Relaxed structures: I-42d ZnSnAs2(100) on I-4 Cu2ZnGeTe4(100)

1 cell of ZnSnAs2(100) on 1 of Cu2ZnGeTe4(100), with [010] along [010]; the film is strained by +2.5% and +1.9% in the plane and −2.2% along its normal. The learned potential PET-MAD placed the film on the substrate, for up to three pairs of terminations. DFT then relaxed up to 6 Å on each side of the interface, with the rest of the substrate held and the rest of the film rigid, and the same atoms of each slab alone.

The interface (32 As, 16 Cu, 8 Ge, 16 Sn, 32 Te and 24 Zn atoms), relaxed in r2SCAN+rVV10:
128
Lattice="5.9938 0 0 0 11.93 0 0 0 60.48" pbc="T T F"
Te 0.993 11.089 6.71
Te 4.999 1.145 6.915
Ge 0.539 3.12 8.138
Zn 2.905 0.108 8.364
Cu 0.443 9.621 8.632
Cu 3.014 5.899 9.144
Te 4.635 4.226 9.782
Te 1.389 7.577 9.782
Te 4.413 10.474 9.865
Te 1.523 1.527 10.03
Zn 5.919 5.911 11.342
Cu 5.96 11.893 11.335
Cu 3.034 3.007 11.42
Ge 2.985 8.943 11.412
Te 4.501 1.475 12.813
Te 1.565 4.49 12.886
Te 4.489 7.44 12.946
Te 1.432 10.455 12.874
Zn 2.997 0 14.378
Ge 0 2.983 14.378
Cu 2.997 5.965 14.378
Cu 0 8.947 14.378
Te 1.504 7.44 15.81
Te 1.493 1.475 15.943
Te 4.429 4.49 15.871
Te 4.562 10.455 15.882
Cu 0 0 17.375
Cu 2.997 2.983 17.375
Zn 0 5.965 17.375
Ge 2.997 8.947 17.375
Te 4.501 1.475 18.807
Te 1.565 4.49 18.879
Te 4.489 7.44 18.94
Te 1.432 10.455 18.868
Zn 2.997 0 20.372
Ge 0 2.983 20.372
Cu 2.997 5.965 20.372
Cu 0 8.947 20.372
Te 1.504 7.44 21.804
Te 1.493 1.475 21.937
Te 4.429 4.49 21.864
Te 4.562 10.455 21.876
Cu 0 0 23.369
Cu 2.997 2.983 23.369
Zn 0 5.965 23.369
Ge 2.997 8.947 23.369
Te 4.501 1.475 24.801
Te 1.565 4.49 24.873
Te 4.489 7.44 24.933
Te 1.432 10.455 24.861
Ge 0.02 2.96 26.36
Cu 3.007 5.958 26.373
Cu 5.968 8.964 26.358
Zn 3.002 11.927 26.375
Te 4.438 4.455 27.847
Te 1.514 7.48 27.771
Te 1.475 1.441 27.947
Te 4.557 10.454 27.897
Zn 0.039 5.954 29.281
Cu 3.097 2.853 29.357
Ge 2.876 9.073 29.382
Cu 0.01 11.893 29.466
As 4.517 1.417 30.565
Te 1.604 4.437 30.743
As 1.388 10.474 30.74
Te 4.485 7.473 30.817
Sn 3.045 11.923 32.2
Sn 5.895 2.812 32.292
Zn 0.115 9.056 32.297
Zn 2.996 5.935 32.419
As 1.498 7.463 33.584
As 4.398 4.439 33.733
As 4.645 10.446 33.702
As 1.532 1.435 33.831
Zn 2.994 2.95 35.133
Sn 3.038 8.942 35.135
Zn 0.03 11.91 35.135
Sn 0.02 5.944 35.15
As 4.515 1.469 36.419
As 1.647 4.449 36.566
As 1.391 10.419 36.563
As 4.518 7.434 36.708
Sn 0.02 2.955 37.997
Zn 3.018 5.941 37.995
Zn 0.022 8.928 37.995
Sn 3.018 11.909 37.996
As 1.518 7.434 39.279
As 4.387 4.454 39.423
As 4.644 10.414 39.426
As 1.521 1.468 39.568
Zn 3.019 2.963 40.855
Sn 0.021 5.944 40.856
Sn 3.017 8.92 40.857
Zn 0.021 11.905 40.855
As 4.515 1.469 42.139
As 1.647 4.449 42.285
As 1.391 10.419 42.283
As 4.518 7.434 42.428
Sn 0.02 2.955 43.717
Zn 3.018 5.941 43.715
Zn 0.022 8.928 43.715
Sn 3.018 11.909 43.716
As 1.518 7.434 44.999
As 4.387 4.454 45.143
As 4.644 10.414 45.145
As 1.521 1.468 45.288
Zn 3.019 2.963 46.575
Sn 0.021 5.944 46.576
Sn 3.017 8.92 46.577
Zn 0.021 11.905 46.574
As 4.515 1.469 47.859
As 1.647 4.449 48.005
As 1.391 10.419 48.003
As 4.518 7.434 48.148
Sn 0.062 2.894 49.442
Zn 3.036 5.917 49.436
Zn 5.973 8.937 49.361
Sn 3.089 11.905 49.492
As 1.426 7.436 50.539
As 4.504 4.445 50.836
As 4.592 10.257 50.923
As 1.579 1.472 51.147
Zn 0.691 11.149 51.859
Zn 2.662 3.572 52.12
Sn 2.554 9.071 52.248
Sn 5.905 6.155 52.288
As 1.986 5.245 53.776
As 3.697 7.058 53.765

The strained slab of I-42d ZnSnAs2(100) alone (32 As, 16 Sn and 16 Zn atoms), relaxed in r2SCAN+rVV10:
64
Lattice="5.9938 0 0 0 11.93 0 0 0 36" pbc="T T F"
As 5.357 1.074 6.515
As 1.074 11.187 6.523
Sn 3.146 0.177 8.006
Sn 0.493 3.107 8.032
Zn 0.4 9.536 8.191
Zn 2.361 5.178 8.415
As 1.459 7.425 9.133
As 4.456 4.316 9.35
As 4.538 10.402 9.461
As 1.63 1.479 9.74
Sn 5.947 5.945 10.807
Sn 2.977 8.846 10.842
Zn 0.017 11.891 10.84
Zn 3.087 2.993 10.915
As 4.52 1.466 12.136
As 1.653 4.446 12.282
As 1.396 10.415 12.28
As 4.523 7.43 12.425
Sn 0.025 2.951 13.714
Zn 3.023 5.937 13.711
Zn 0.027 8.925 13.712
Sn 3.023 11.906 13.713
As 1.524 7.431 14.996
As 4.393 4.45 15.14
As 4.649 10.411 15.142
As 1.526 1.465 15.285
Zn 3.024 2.96 16.572
Sn 0.026 5.941 16.573
Sn 3.022 8.916 16.574
Zn 0.026 11.902 16.571
As 4.52 1.466 17.856
As 1.653 4.446 18.002
As 1.396 10.415 18
As 4.523 7.43 18.145
Sn 0.025 2.951 19.434
Zn 3.023 5.937 19.431
Zn 0.027 8.925 19.432
Sn 3.023 11.906 19.433
As 1.524 7.431 20.716
As 4.393 4.45 20.86
As 4.649 10.411 20.862
As 1.526 1.465 21.005
Zn 3.024 2.96 22.292
Sn 0.026 5.941 22.293
Sn 3.022 8.916 22.294
Zn 0.026 11.902 22.291
As 4.52 1.466 23.576
As 1.653 4.446 23.722
As 1.396 10.415 23.72
As 4.523 7.43 23.865
Zn 5.978 8.933 25.078
Sn 0.067 2.89 25.159
Zn 3.041 5.914 25.153
Sn 3.094 11.902 25.209
As 1.431 7.433 26.255
As 4.509 4.441 26.553
As 4.597 10.254 26.64
As 1.584 1.468 26.864
Zn 0.696 11.146 27.575
Zn 2.667 3.569 27.837
Sn 5.91 6.152 28.004
Sn 2.559 9.068 27.965
As 1.991 5.242 29.492
As 3.703 7.054 29.482

The interface (32 As, 16 Cu, 8 Ge, 16 Sn, 32 Te and 24 Zn atoms), relaxed in r2SCAN+rVV10:
128
Lattice="5.9938 0 0 0 11.93 0 0 0 60.48" pbc="T T F"
Te 4.768 1.416 6.697
Te 1.257 4.609 6.66
Ge 0.028 3.064 8.23
Zn 3.227 0.761 8.519
Cu 2.703 5.321 8.481
Cu 0.016 8.982 9.422
Te 1.702 7.307 9.803
Te 4.49 4.423 9.93
Te 4.277 10.586 9.867
Te 1.372 1.569 10.011
Cu 2.991 2.973 11.418
Zn 0.014 5.985 11.388
Ge 2.981 8.937 11.45
Cu 5.935 11.85 11.373
Te 4.501 1.475 12.852
Te 1.565 4.49 12.924
Te 1.432 10.455 12.913
Te 4.489 7.44 12.985
Zn 2.997 0 14.417
Ge 0 2.983 14.417
Cu 2.997 5.965 14.417
Cu 0 8.947 14.417
Te 1.504 7.44 15.849
Te 4.429 4.49 15.91
Te 4.562 10.455 15.921
Te 1.493 1.475 15.982
Cu 0 0 17.414
Cu 2.997 2.983 17.414
Zn 0 5.965 17.414
Ge 2.997 8.947 17.414
Te 4.501 1.475 18.846
Te 1.565 4.49 18.918
Te 1.432 10.455 18.906
Te 4.489 7.44 18.979
Zn 2.997 0 20.411
Ge 0 2.983 20.411
Cu 2.997 5.965 20.411
Cu 0 8.947 20.411
Te 1.504 7.44 21.843
Te 4.429 4.49 21.903
Te 4.562 10.455 21.915
Te 1.493 1.475 21.976
Cu 0 0 23.408
Cu 2.997 2.983 23.408
Zn 0 5.965 23.408
Ge 2.997 8.947 23.408
Te 4.501 1.475 24.84
Te 1.565 4.49 24.912
Te 1.432 10.455 24.9
Te 4.489 7.44 24.972
Zn 2.965 0.034 26.407
Ge 5.981 2.993 26.406
Cu 3.015 5.949 26.418
Cu 5.99 8.95 26.39
Te 1.474 7.419 27.809
Te 4.441 4.476 27.926
Te 4.573 10.477 27.878
Te 1.483 1.516 27.985
Ge 3.007 8.929 29.301
Cu 5.885 0.108 29.42
Zn 0.182 5.779 29.446
Cu 2.992 2.996 29.499
As 4.505 1.565 30.622
As 1.645 4.46 30.785
Te 4.496 7.384 30.848
Te 1.418 10.501 30.785
Sn 0.027 3.023 32.21
Sn 3.155 0.215 32.382
Zn 2.856 5.813 32.364
Zn 5.954 8.944 32.449
As 1.494 7.443 33.618
As 4.391 4.467 33.733
As 4.621 10.476 33.792
As 1.464 1.54 33.887
Zn 0.024 0.032 35.199
Zn 2.995 3.01 35.17
Sn 5.967 5.966 35.188
Sn 2.982 8.958 35.191
As 4.495 1.514 36.468
As 1.626 4.494 36.611
As 1.369 10.464 36.614
As 4.492 7.479 36.757
Sn 2.996 0.028 38.045
Sn 5.992 3.003 38.045
Zn 2.995 5.984 38.043
Zn 5.993 8.972 38.043
As 1.498 7.479 39.328
As 4.366 4.499 39.474
As 4.623 10.459 39.471
As 1.495 1.514 39.617
Zn 5.992 0.019 40.903
Zn 2.996 3.007 40.903
Sn -0.001 5.993 40.905
Sn 2.995 8.968 40.905
As 4.495 1.514 42.187
As 1.626 4.494 42.331
As 1.369 10.464 42.334
As 4.492 7.479 42.476
Sn 2.996 0.028 43.765
Sn 5.992 3.003 43.764
Zn 2.995 5.984 43.763
Zn 5.993 8.972 43.763
As 1.498 7.479 45.047
As 4.366 4.499 45.194
As 4.623 10.459 45.191
As 1.495 1.514 45.336
Zn 5.992 0.019 46.623
Zn 2.996 3.007 46.623
Sn -0.001 5.993 46.625
Sn 2.995 8.968 46.624
As 4.495 1.514 47.907
As 1.626 4.494 48.051
As 1.369 10.464 48.053
As 4.492 7.479 48.196
Zn 3.037 5.976 49.41
Sn 2.955 0.089 49.49
Sn 5.921 3.008 49.54
Zn 5.974 8.995 49.484
As 1.59 7.476 50.587
As 4.506 10.468 50.884
As 4.419 4.656 50.971
As 1.437 1.511 51.196
Zn 2.326 3.764 51.907
Zn 0.355 11.34 52.168
Sn 0.463 5.841 52.297
Sn 3.106 8.758 52.336
As 5.313 7.855 53.813
As 1.031 9.667 53.824

The interface (32 As, 16 Cu, 8 Ge, 16 Sn, 32 Te and 24 Zn atoms), relaxed in r2SCAN+rVV10:
128
Lattice="5.9938 0 0 0 11.93 0 0 0 60.48" pbc="T T F"
Te 0.993 11.089 7.194
Te 4.999 1.145 7.399
Ge 0.539 3.12 8.622
Zn 2.905 0.108 8.848
Cu 0.443 9.621 9.115
Cu 3.014 5.899 9.628
Te 4.635 4.226 10.266
Te 1.389 7.577 10.266
Te 4.413 10.474 10.348
Te 1.523 1.527 10.514
Zn 5.919 5.911 11.826
Cu 5.96 11.893 11.819
Cu 3.034 3.007 11.904
Ge 2.985 8.943 11.896
Te 4.501 1.475 13.297
Te 1.565 4.49 13.369
Te 4.489 7.44 13.43
Te 1.432 10.455 13.357
Zn 2.997 0 14.862
Ge 0 2.983 14.862
Cu 2.997 5.965 14.862
Cu 0 8.947 14.862
Te 1.504 7.44 16.294
Te 1.493 1.475 16.427
Te 4.429 4.49 16.354
Te 4.562 10.455 16.366
Cu 0 0 17.859
Cu 2.997 2.983 17.859
Zn 0 5.965 17.859
Ge 2.997 8.947 17.859
Te 4.501 1.475 19.291
Te 1.565 4.49 19.363
Te 4.489 7.44 19.423
Te 1.432 10.455 19.351
Zn 2.997 0 20.856
Ge 0 2.983 20.856
Cu 2.997 5.965 20.856
Cu 0 8.947 20.856
Te 4.429 4.49 22.348
Te 1.504 7.44 22.288
Te 1.493 1.475 22.42
Te 4.562 10.455 22.36
Cu 0 0 23.852
Cu 2.997 2.983 23.852
Zn 0 5.965 23.852
Ge 2.997 8.947 23.852
Te 4.501 1.475 25.284
Te 1.432 10.455 25.345
Te 1.565 4.49 25.357
Te 4.489 7.44 25.417
Ge 5.987 2.992 26.852
Cu 2.99 5.943 26.899
Cu 5.889 9.04 26.85
Zn 3.063 11.862 26.852
Te 1.398 7.51 28.197
Te 1.468 1.4 28.383
Te 4.64 4.629 28.357
Te 4.6 10.575 28.503
Cu 5.075 0.986 29.46
Cu 3.283 2.82 29.536
Ge 2.654 9.253 29.886
Zn 0.772 6.709 30.654
Te 3.958 7.07 30.668
Te 1.594 4.165 31.022
Sn 5.104 2.491 31.578
Zn 4.795 8.707 32.582
As 3.276 10.494 32.852
As 0.707 0.966 32.962
As 3.418 4.017 33.024
As 0.566 7.236 33.053
Zn 4.94 5.755 34.288
Zn 1.924 2.576 34.4
Sn 2.039 8.814 34.476
Sn 4.981 11.689 34.462
As 0.429 4.189 35.615
As 3.612 7.18 35.837
As 3.326 1.22 35.897
As 0.442 10.174 36.056
Sn 4.947 2.721 37.261
Sn 1.949 5.696 37.26
Zn 4.946 8.677 37.259
Zn 1.95 11.665 37.258
As 3.449 10.171 38.543
As 0.58 1.222 38.687
As 0.323 7.191 38.689
As 3.446 4.207 38.832
Zn 1.949 2.712 40.119
Zn 4.947 5.7 40.118
Sn 1.95 8.686 40.121
Sn 4.946 11.661 40.12
As 0.452 4.207 41.403
As 3.32 1.226 41.549
As 3.577 7.187 41.547
As 0.45 10.172 41.692
Sn 4.947 2.721 42.981
Sn 1.949 5.696 42.98
Zn 4.946 8.677 42.978
Zn 1.95 11.665 42.978
As 3.449 10.171 44.263
As 0.58 1.222 44.406
As 0.323 7.191 44.409
As 3.446 4.207 44.552
Zn 1.949 2.712 45.838
Zn 4.947 5.7 45.838
Sn 1.95 8.686 45.84
Sn 4.946 11.661 45.84
As 0.452 4.207 47.123
As 3.32 1.226 47.269
As 3.577 7.187 47.266
As 0.45 10.172 47.412
Sn 4.947 2.721 48.7
Sn 1.949 5.696 48.7
Zn 4.946 8.677 48.698
Zn 1.95 11.665 48.698
As 3.473 10.191 49.939
As 0.572 1.218 50.113
As 0.317 7.19 50.124
As 3.431 4.194 50.287
Sn 1.922 8.776 51.519
Zn 2 2.575 51.622
Zn 4.979 5.66 51.573
Sn 4.886 11.717 51.587
As 0.15 3.872 53.023
As 3.609 7.301 53.046
Sn 1.862 5.549 53.116
As 3.576 1.425 53.152
As 0.288 10.06 53.155
Zn 1.926 11.738 53.292

The strained slab of I-42d ZnSnAs2(100) alone (32 As, 16 Sn and 16 Zn atoms), relaxed in r2SCAN+rVV10:
64
Lattice="5.9938 0 0 0 11.93 0 0 0 35.84" pbc="T T F"
Sn 4.375 2.256 6.796
Zn 4.924 8.643 8.431
As 0.585 7.026 8.521
As 3.265 10.304 8.543
As 5.897 1.871 8.944
As 4.082 3.624 8.977
Zn 5.142 5.835 10.133
Sn 1.876 8.652 10.138
Zn 2.039 2.778 10.209
Sn 4.811 11.669 10.209
As 0.486 4.237 11.475
As 3.568 7.169 11.573
As 3.242 1.223 11.678
As 0.428 10.207 11.742
Sn 4.936 2.725 13.047
Sn 1.938 5.7 13.047
Zn 4.935 8.681 13.045
Zn 1.939 11.669 13.045
As 3.438 10.175 14.329
As 0.569 1.226 14.473
As 0.312 7.195 14.476
As 3.435 4.211 14.618
Zn 1.938 2.716 15.905
Zn 4.936 5.704 15.905
Sn 1.94 8.69 15.907
Sn 4.935 11.665 15.906
As 0.441 4.21 17.189
As 3.309 1.23 17.336
As 3.566 7.191 17.333
As 0.439 10.176 17.478
Sn 4.936 2.725 18.767
Sn 1.938 5.7 18.766
Zn 4.935 8.681 18.765
Zn 1.939 11.669 18.765
As 3.438 10.175 20.049
As 0.569 1.226 20.193
As 0.312 7.195 20.195
As 3.435 4.211 20.338
Zn 1.938 2.716 21.625
Zn 4.936 5.704 21.625
Sn 1.94 8.69 21.627
Sn 4.935 11.665 21.626
As 0.441 4.21 22.909
As 3.309 1.23 23.055
As 3.566 7.191 23.053
As 0.439 10.176 23.198
Sn 4.936 2.725 24.487
Sn 1.938 5.7 24.486
Zn 4.935 8.681 24.485
Zn 1.939 11.669 24.485
As 3.462 10.194 25.726
As 0.561 1.222 25.9
As 0.306 7.194 25.911
As 3.42 4.198 26.073
Sn 1.911 8.78 27.305
Zn 1.989 2.579 27.409
Zn 4.968 5.664 27.359
Sn 4.875 11.721 27.374
As 0.139 3.876 28.809
As 3.598 7.305 28.833
As 3.565 1.429 28.939
Sn 1.851 5.553 28.903
As 0.277 10.064 28.942
Zn 1.915 11.742 29.079
